Relaxed surfaces of YMnO3 (Pnma)

Miller indices refer to the conventional cell with roughly a = 5.8 Å, b = 7.4 Å, c = 5.2 Å. A slab's termination, or an adsorbate's site, needn't be the most stable one. Unless it was free, the lattice is the bulk crystal's, which may come from another functional.

A (121) slab (12 Mn, 36 O and 12 Y atoms, net moment 48 μB), relaxed in r2SCAN+U with the first 20 atoms held:
60
Lattice="7.868 0 0 -0.7849 10.7641 0 0 0 22.9577" pbc="T T F"
O 3.356 6.125 9.088
O 7.168 9.386 9.102
O 4.093 0.516 9.302
O 0.7 3.841 9.257
O 6.131 2.304 9.602
Y 5.408 10.584 9.959
Y 1.348 10.483 10.055
Mn 0.392 2.223 10.23
Mn 4.326 2.223 10.23
Mn 0 7.605 10.23
Mn 3.934 7.605 10.23
O 1.805 8.238 10.186
O 6.063 6.973 10.274
Y 6.52 4.728 10.406
Y 2.46 4.627 10.501
O 2.521 2.143 10.859
O 0.085 0.606 11.204
O 4.56 3.931 11.159
O 0.7 5.824 11.358
O 4.512 9.086 11.373
O 7.035 8.893 6.457
O 3.92 1.377 6.609
O -0.065 3.18 6.679
O 4.132 6.749 6.674
O 2.051 4.886 6.958
Y 2.076 2.579 7.31
Y 5.815 2.45 7.416
Mn -0.386 10.296 7.428
Mn 0.14 4.87 7.473
Mn 3.969 5.108 7.492
O 1.755 9.764 7.547
Mn 3.545 10.507 7.455
O 6.256 0.268 7.582
Y 5.975 7.541 7.733
Y 2.238 7.557 7.707
O 6.018 4.95 7.874
O 0.24 6.648 8.268
O 3.785 3.444 8.43
O 1.014 1.117 8.608
O 4.192 8.754 8.594
O -0.229 3.329 11.852
O 3.676 6.458 11.866
O 4.868 1.004 12.031
O -0.24 8.563 12.191
O 1.85 10.261 12.587
Y 1.892 7.67 12.727
Y 5.63 7.655 12.754
O 2.397 4.179 12.878
O 6.113 5.447 12.914
Y 2.837 1.997 13.045
Mn 4.323 4.704 13.007
Mn 0.383 4.916 13.033
Mn 3.898 10.103 12.968
Mn -0.14 10.341 12.987
Y 6.577 1.868 13.151
O 5.817 10.323 13.503
O 0.849 1.266 13.781
O 3.736 8.462 13.786
O 4.732 3.07 13.852
O 0.832 6.318 14.003

A (121) slab with H added as an adsorbate (1 H, 12 Mn, 36 O and 12 Y atoms, net moment 49 μB), relaxed in r2SCAN+U with the first 20 atoms held:
61
Lattice="7.868 0 0 -0.7849 10.7641 0 0 0 22.9577" pbc="T T F"
O 7.035 8.893 6.456
O 3.92 1.377 6.608
O -0.065 3.18 6.678
O 4.132 6.749 6.673
O 2.051 4.886 6.957
Y 2.076 2.579 7.309
Y 5.815 2.45 7.415
Mn -0.386 10.296 7.427
Mn 0.14 4.87 7.472
Mn 3.969 5.108 7.491
O 1.755 9.764 7.546
Mn 3.545 10.507 7.453
O 6.256 0.268 7.581
Y 5.975 7.541 7.732
Y 2.238 7.557 7.705
O 6.018 4.95 7.872
O 0.24 6.648 8.267
O 3.785 3.444 8.429
O 1.014 1.117 8.607
O 4.192 8.754 8.593
O 3.31 6.204 9.154
O -0.64 9.27 9.213
O 0.66 3.889 9.296
O 4.101 0.559 9.4
O 6.189 2.296 9.621
Y 5.445 10.576 9.882
Y 1.342 10.518 10.061
Mn 0.363 2.282 10.214
Mn 4.312 2.261 10.224
O 6.034 7.012 10.208
Mn -0.004 7.652 10.189
Mn 3.905 7.662 10.213
O 1.801 8.33 10.212
Y 6.497 4.814 10.386
Y 2.396 4.735 10.542
O 2.414 2.218 10.785
O 4.533 3.934 11.107
O 0.054 0.679 11.176
O 0.618 6.077 11.159
O 4.534 9.119 11.258
O 3.632 6.563 11.809
O 7.606 3.441 11.855
O 4.79 1.148 12.077
O -0.262 8.661 12.25
O 1.82 10.362 12.556
Y 5.631 7.741 12.693
Y 1.867 7.777 12.681
O 2.236 4.249 12.842
O 6.214 5.57 12.877
Mn 3.871 10.186 12.898
Y 2.708 2.063 12.966
Mn 4.291 4.859 12.95
Mn 0.333 5.038 12.979
Mn -0.163 10.384 12.994
Y 6.622 1.89 13.072
O 5.792 10.399 13.447
O 3.73 8.558 13.725
O 0.817 1.337 13.786
O 0.865 6.424 13.961
O 4.698 2.914 14.131
H 4.685 3.168 15.061

A (121) slab with H added as an adsorbate (1 H, 12 Mn, 36 O and 12 Y atoms, net moment 49 μB), relaxed in r2SCAN+U with the first 20 atoms held:
61
Lattice="7.868 0 0 -0.7849 10.7641 0 0 0 22.9577" pbc="T T F"
O 7.035 8.893 6.456
O 3.92 1.377 6.608
O -0.065 3.18 6.678
O 4.132 6.749 6.673
O 2.051 4.886 6.957
Y 2.076 2.579 7.309
Y 5.815 2.45 7.415
Mn -0.386 10.296 7.427
Mn 0.14 4.87 7.472
Mn 3.969 5.108 7.491
O 1.755 9.764 7.546
Mn 3.545 10.507 7.453
O 6.256 0.268 7.581
Y 5.975 7.541 7.732
Y 2.238 7.557 7.705
O 6.018 4.95 7.872
O 0.24 6.648 8.267
O 3.785 3.444 8.429
O 1.014 1.117 8.607
O 4.192 8.754 8.593
O 3.312 6.206 9.161
O -0.65 9.252 9.225
O 0.661 3.889 9.283
O 4.091 0.558 9.394
O 6.192 2.311 9.607
Y 5.414 10.571 9.916
Y 1.332 10.527 10.076
Mn 0.368 2.269 10.207
Mn 4.314 2.266 10.206
Mn 3.915 7.637 10.239
Mn 0 7.658 10.168
O 1.816 8.328 10.241
Y 6.494 4.785 10.335
O 6.033 7.005 10.255
Y 2.396 4.71 10.506
O 2.43 2.234 10.785
O 4.526 3.975 11.011
O 0.083 0.659 11.135
O 0.631 6.103 11.175
O 4.518 9.062 11.344
O -0.238 3.458 11.82
O 4.86 1.14 11.924
O 3.67 6.514 11.913
O -0.266 8.698 12.26
Y 5.74 7.644 12.631
Y 1.805 7.781 12.624
O 1.831 10.362 12.601
O 2.286 4.303 12.803
O 6.161 5.483 12.836
Mn 4.28 4.793 12.928
Mn 0.34 5.029 12.938
Mn 3.912 10.253 12.897
Y 2.768 2.1 12.985
Mn -0.18 10.484 13.014
Y 6.532 2.022 13.12
O 5.788 10.526 13.524
O 0.814 1.452 13.767
O 4.653 3.135 13.803
O 0.775 6.459 13.915
O 3.771 8.45 13.912
H 3.773 8.539 14.869

A (121) slab with H added as an adsorbate (1 H, 12 Mn, 36 O and 12 Y atoms, net moment 49 μB), relaxed in r2SCAN+U with the first 20 atoms held:
61
Lattice="7.868 0 0 -0.7849 10.7641 0 0 0 22.9577" pbc="T T F"
O 7.035 8.893 6.456
O 3.92 1.377 6.608
O -0.065 3.18 6.678
O 4.132 6.749 6.673
O 2.051 4.886 6.957
Y 2.076 2.579 7.309
Y 5.815 2.45 7.415
Mn -0.386 10.296 7.427
Mn 0.14 4.87 7.472
Mn 3.969 5.108 7.491
O 1.755 9.764 7.546
Mn 3.545 10.507 7.453
O 6.256 0.268 7.581
Y 5.975 7.541 7.732
Y 2.238 7.557 7.705
O 6.018 4.95 7.872
O 0.24 6.648 8.267
O 3.785 3.444 8.429
O 1.014 1.117 8.607
O 4.192 8.754 8.593
O 3.318 6.213 9.166
O -0.655 9.265 9.224
O 0.652 3.907 9.285
O 4.09 0.571 9.397
O 6.213 2.325 9.601
Y 5.411 10.585 9.929
Y 1.322 10.541 10.095
Mn 0.355 2.282 10.206
Mn 4.311 2.28 10.209
O 6.032 7.018 10.236
Mn 3.92 7.636 10.235
Mn -0.009 7.671 10.171
O 1.807 8.329 10.225
Y 6.491 4.798 10.332
Y 2.38 4.719 10.506
O 2.392 2.258 10.78
O 4.517 3.996 10.996
O 0.059 0.685 11.144
O 0.622 6.112 11.181
O 4.5 9.059 11.334
O 4.848 1.205 11.947
O 7.61 3.498 11.853
O 3.663 6.526 11.907
O -0.264 8.696 12.233
Y 1.8 7.791 12.622
O 1.785 10.375 12.564
Y 5.726 7.709 12.666
O 2.309 4.327 12.799
O 6.119 5.531 12.838
Mn 4.282 4.823 12.902
Mn 0.313 5.056 12.945
Mn 3.883 10.241 12.907
Y 2.777 2.116 12.97
Mn -0.169 10.479 13.022
Y 6.549 1.999 13.111
O 5.833 10.474 13.508
O 0.83 1.456 13.761
O 4.665 3.225 13.78
O 0.747 6.482 13.92
O 3.74 8.389 13.94
H 3.723 8.479 14.898

A (121) slab with H added as an adsorbate (1 H, 12 Mn, 36 O and 12 Y atoms, net moment 49 μB), relaxed in r2SCAN+U with the first 20 atoms held:
61
Lattice="7.868 0 0 -0.7849 10.7641 0 0 0 22.9577" pbc="T T F"
O 7.035 8.893 6.456
O 3.92 1.377 6.608
O -0.065 3.18 6.678
O 4.132 6.749 6.673
O 2.051 4.886 6.957
Y 2.076 2.579 7.309
Y 5.815 2.45 7.415
Mn -0.386 10.296 7.427
Mn 0.14 4.87 7.472
Mn 3.969 5.108 7.491
O 1.755 9.764 7.546
Mn 3.545 10.507 7.453
O 6.256 0.268 7.581
Y 5.975 7.541 7.732
Y 2.238 7.557 7.705
O 6.018 4.95 7.872
O 0.24 6.648 8.267
O 3.785 3.444 8.429
O 1.014 1.117 8.607
O 4.192 8.754 8.593
O 3.301 6.201 9.149
O -0.65 9.269 9.225
O 0.674 3.903 9.318
O 4.073 0.606 9.37
O 6.21 2.323 9.606
Y 5.422 10.609 9.91
Y 1.332 10.518 10.054
Mn 0.376 2.292 10.25
Mn 4.309 2.294 10.223
O 6.023 6.997 10.18
Mn 3.912 7.64 10.223
Mn -0.025 7.659 10.203
O 1.784 8.329 10.235
Y 6.51 4.807 10.283
Y 2.422 4.784 10.568
O 2.408 2.313 10.867
O 4.545 3.989 11.056
O 0.097 0.659 11.151
O 0.595 6.068 11.17
O 4.531 9.094 11.252
O 3.604 6.54 11.826
O 4.875 1.058 11.912
O 7.471 3.487 11.9
O -0.266 8.643 12.322
O 1.832 10.396 12.548
Y 1.858 7.791 12.683
Y 5.58 7.797 12.759
Mn 3.869 10.185 12.86
Y 2.803 1.968 13.041
O 2.155 4.25 12.988
Mn 4.532 4.655 13.025
Mn 0.167 5.059 12.964
O 6.23 5.701 13.014
Mn -0.184 10.414 12.991
Y 6.52 1.902 13.163
O 5.769 10.367 13.449
H 2.167 4.96 13.68
O 3.68 8.587 13.734
O 0.804 1.34 13.783
O 4.66 2.868 13.916
O 1.01 6.302 13.966

A (121) slab with H added as an adsorbate (1 H, 12 Mn, 36 O and 12 Y atoms, net moment 49 μB), relaxed in r2SCAN+U with the first 20 atoms held:
61
Lattice="7.868 0 0 -0.7849 10.7641 0 0 0 22.9577" pbc="T T F"
O 7.035 8.893 6.456
O 3.92 1.377 6.608
O -0.065 3.18 6.678
O 4.132 6.749 6.673
O 2.051 4.886 6.957
Y 2.076 2.579 7.309
Y 5.815 2.45 7.415
Mn -0.386 10.296 7.427
Mn 0.14 4.87 7.472
Mn 3.969 5.108 7.491
O 1.755 9.764 7.546
Mn 3.545 10.507 7.453
O 6.256 0.268 7.581
Y 5.975 7.541 7.732
Y 2.238 7.557 7.705
O 6.018 4.95 7.872
O 0.24 6.648 8.267
O 3.785 3.444 8.429
O 1.014 1.117 8.607
O 4.192 8.754 8.593
O 3.298 6.209 9.158
O -0.649 9.257 9.225
O 0.653 3.904 9.316
O 4.09 0.583 9.368
O 6.199 2.313 9.613
Y 5.425 10.597 9.911
Y 1.341 10.546 10.065
Mn 0.367 2.278 10.23
Mn 4.306 2.279 10.212
O 6.028 7 10.199
Mn 3.929 7.642 10.216
Mn -0.021 7.659 10.197
Y 6.482 4.802 10.345
O 1.787 8.347 10.266
Y 2.397 4.748 10.565
O 2.414 2.248 10.802
O 0.098 0.643 11.141
O 4.526 3.97 11.051
O 0.615 6.112 11.212
O 4.537 9.09 11.267
O 3.638 6.542 11.843
O 4.843 1.076 11.938
O 7.563 3.444 11.857
O -0.285 8.637 12.396
Y 1.885 7.872 12.613
O 1.823 10.362 12.554
Y 5.584 7.723 12.731
O 2.194 4.293 12.863
Mn 0.29 4.977 12.943
O 6.22 5.564 12.914
Mn 3.879 10.204 12.89
Y 2.749 2.078 13.009
Mn 4.324 4.746 12.998
Mn -0.21 10.441 13.007
Y 6.473 1.968 13.155
O 5.744 10.451 13.483
O 3.694 8.561 13.735
O 0.779 1.375 13.774
O 4.627 2.982 13.883
O 0.904 6.455 14.115
H 1.463 6.116 14.821

A (121) slab with H added as an adsorbate (1 H, 12 Mn, 36 O and 12 Y atoms, net moment 49 μB), relaxed in r2SCAN+U with the first 20 atoms held:
61
Lattice="7.868 0 0 -0.7849 10.7641 0 0 0 22.9577" pbc="T T F"
O 7.035 8.893 6.456
O 3.92 1.377 6.608
O -0.065 3.18 6.678
O 4.132 6.749 6.673
O 2.051 4.886 6.957
Y 2.076 2.579 7.309
Y 5.815 2.45 7.415
Mn -0.386 10.296 7.427
Mn 0.14 4.87 7.472
Mn 3.969 5.108 7.491
O 1.755 9.764 7.546
Mn 3.545 10.507 7.453
O 6.256 0.268 7.581
Y 5.975 7.541 7.732
Y 2.238 7.557 7.705
O 6.018 4.95 7.872
O 0.24 6.648 8.267
O 3.785 3.444 8.429
O 1.014 1.117 8.607
O 4.192 8.754 8.593
O 3.302 6.215 9.169
O -0.643 9.254 9.224
O 0.664 3.898 9.293
O 4.094 0.563 9.384
O 6.179 2.293 9.596
Y 5.43 10.589 9.901
Y 1.348 10.54 10.068
Mn 0.37 2.272 10.22
Mn 4.312 2.283 10.193
O 6.025 7.007 10.206
Mn 3.937 7.637 10.221
Mn -0.018 7.662 10.214
Y 6.503 4.802 10.334
O 1.798 8.339 10.27
Y 2.382 4.736 10.555
O 2.444 2.239 10.797
O 4.542 3.995 10.995
O 0.094 0.636 11.142
O 0.601 6.116 11.232
O 4.525 9.09 11.271
O 7.604 3.411 11.787
O 3.641 6.523 11.884
O 4.834 1.11 11.993
O -0.279 8.651 12.387
Y 1.904 7.896 12.641
O 1.844 10.351 12.56
Y 5.586 7.738 12.745
O 2.402 4.282 12.833
Mn 4.296 4.799 12.92
O 6.06 5.565 12.915
Mn 3.903 10.222 12.911
Y 2.807 2.097 12.986
Mn 0.288 5.038 13.002
Mn -0.186 10.453 13.005
Y 6.535 2.003 13.106
O 5.765 10.483 13.486
O 0.823 1.4 13.747
O 4.704 3.162 13.795
O 3.727 8.581 13.754
O 0.97 6.562 14.191
H 1.478 6.293 14.959

A (121) slab with H added as an adsorbate (1 H, 12 Mn, 36 O and 12 Y atoms, net moment 49 μB), relaxed in r2SCAN+U with the first 20 atoms held:
61
Lattice="7.868 0 0 -0.7849 10.7641 0 0 0 22.9577" pbc="T T F"
O 7.035 8.893 6.456
O 3.92 1.377 6.608
O -0.065 3.18 6.678
O 4.132 6.749 6.673
O 2.051 4.886 6.957
Y 2.076 2.579 7.309
Y 5.815 2.45 7.415
Mn -0.386 10.296 7.427
Mn 0.14 4.87 7.472
Mn 3.969 5.108 7.491
O 1.755 9.764 7.546
Mn 3.545 10.507 7.453
O 6.256 0.268 7.581
Y 5.975 7.541 7.732
Y 2.238 7.557 7.705
O 6.018 4.95 7.872
O 0.24 6.648 8.267
O 3.785 3.444 8.429
O 1.014 1.117 8.607
O 4.192 8.754 8.593
O 3.302 6.214 9.168
O -0.643 9.255 9.224
O 0.66 3.901 9.294
O 4.093 0.563 9.384
O 6.178 2.292 9.597
Y 5.429 10.589 9.901
Y 1.346 10.541 10.068
Mn 0.367 2.274 10.222
Mn 4.311 2.283 10.194
O 6.025 7.009 10.205
Mn 3.936 7.637 10.221
Mn -0.018 7.663 10.213
Y 6.501 4.804 10.337
O 1.797 8.34 10.268
Y 2.38 4.739 10.558
O 2.44 2.24 10.796
O 4.54 3.995 10.997
O 0.091 0.64 11.142
O 0.602 6.12 11.238
O 4.522 9.093 11.271
O 7.601 3.416 11.791
O 3.639 6.525 11.885
O 4.828 1.114 11.996
O -0.281 8.658 12.379
Y 1.9 7.899 12.64
O 1.842 10.353 12.561
Y 5.585 7.743 12.746
O 2.398 4.286 12.832
Mn 4.294 4.805 12.922
O 6.056 5.57 12.919
Mn 3.899 10.224 12.912
Y 2.803 2.103 12.986
Mn 0.288 5.041 13.009
Mn -0.188 10.456 13.003
Y 6.532 2.005 13.105
O 5.762 10.483 13.484
O 0.82 1.403 13.748
O 4.701 3.171 13.795
O 3.723 8.583 13.755
O 0.95 6.585 14.191
H 1.407 6.359 15.003

A (121) slab (12 Mn, 36 O and 12 Y atoms, net moment 48 μB), relaxed in r2SCAN+U with the first 20 atoms held:
60
Lattice="7.868 0 0 -0.7849 10.7641 0 0 0 22.9577" pbc="T T F"
O 7.035 8.893 6.456
O 3.92 1.377 6.608
O -0.065 3.18 6.678
O 4.132 6.749 6.673
O 2.051 4.886 6.957
Y 2.076 2.579 7.309
Y 5.815 2.45 7.415
Mn -0.386 10.296 7.427
Mn 0.14 4.87 7.472
Mn 3.969 5.108 7.491
O 1.755 9.764 7.546
Mn 3.545 10.507 7.453
O 6.256 0.268 7.581
Y 5.975 7.541 7.732
Y 2.238 7.557 7.705
O 6.018 4.95 7.872
O 0.24 6.648 8.267
O 3.785 3.444 8.429
O 1.014 1.117 8.607
O 4.192 8.754 8.593
O 3.314 6.219 9.167
O -0.637 9.266 9.221
O 0.651 3.893 9.284
O 4.093 0.564 9.394
O 6.19 2.302 9.613
Y 5.433 10.584 9.901
Y 1.338 10.531 10.083
Mn 0.361 2.281 10.217
Mn 4.305 2.276 10.207
O 6.022 7.017 10.187
Mn 3.929 7.645 10.233
Mn -0.022 7.672 10.211
Y 6.485 4.816 10.338
O 1.801 8.33 10.267
Y 2.378 4.732 10.514
O 2.412 2.248 10.789
O 4.518 3.99 11.001
O 0.076 0.668 11.141
O 0.589 6.088 11.174
O 4.539 9.092 11.273
O 7.597 3.476 11.846
O 3.654 6.517 11.902
O 4.802 1.135 12.009
O -0.297 8.704 12.298
O 1.816 10.395 12.573
Y 1.848 7.825 12.699
O 2.307 4.316 12.792
O 6.093 5.551 12.846
Y 5.607 7.758 12.765
Mn 4.274 4.828 12.902
Mn 0.301 5.071 12.942
Mn 3.866 10.22 12.901
Y 2.755 2.117 12.986
Mn -0.206 10.473 12.994
Y 6.508 2.02 13.119
O 5.745 10.491 13.47
O 0.782 1.422 13.747
O 3.712 8.588 13.738
O 4.649 3.218 13.772
O 0.767 6.453 13.93
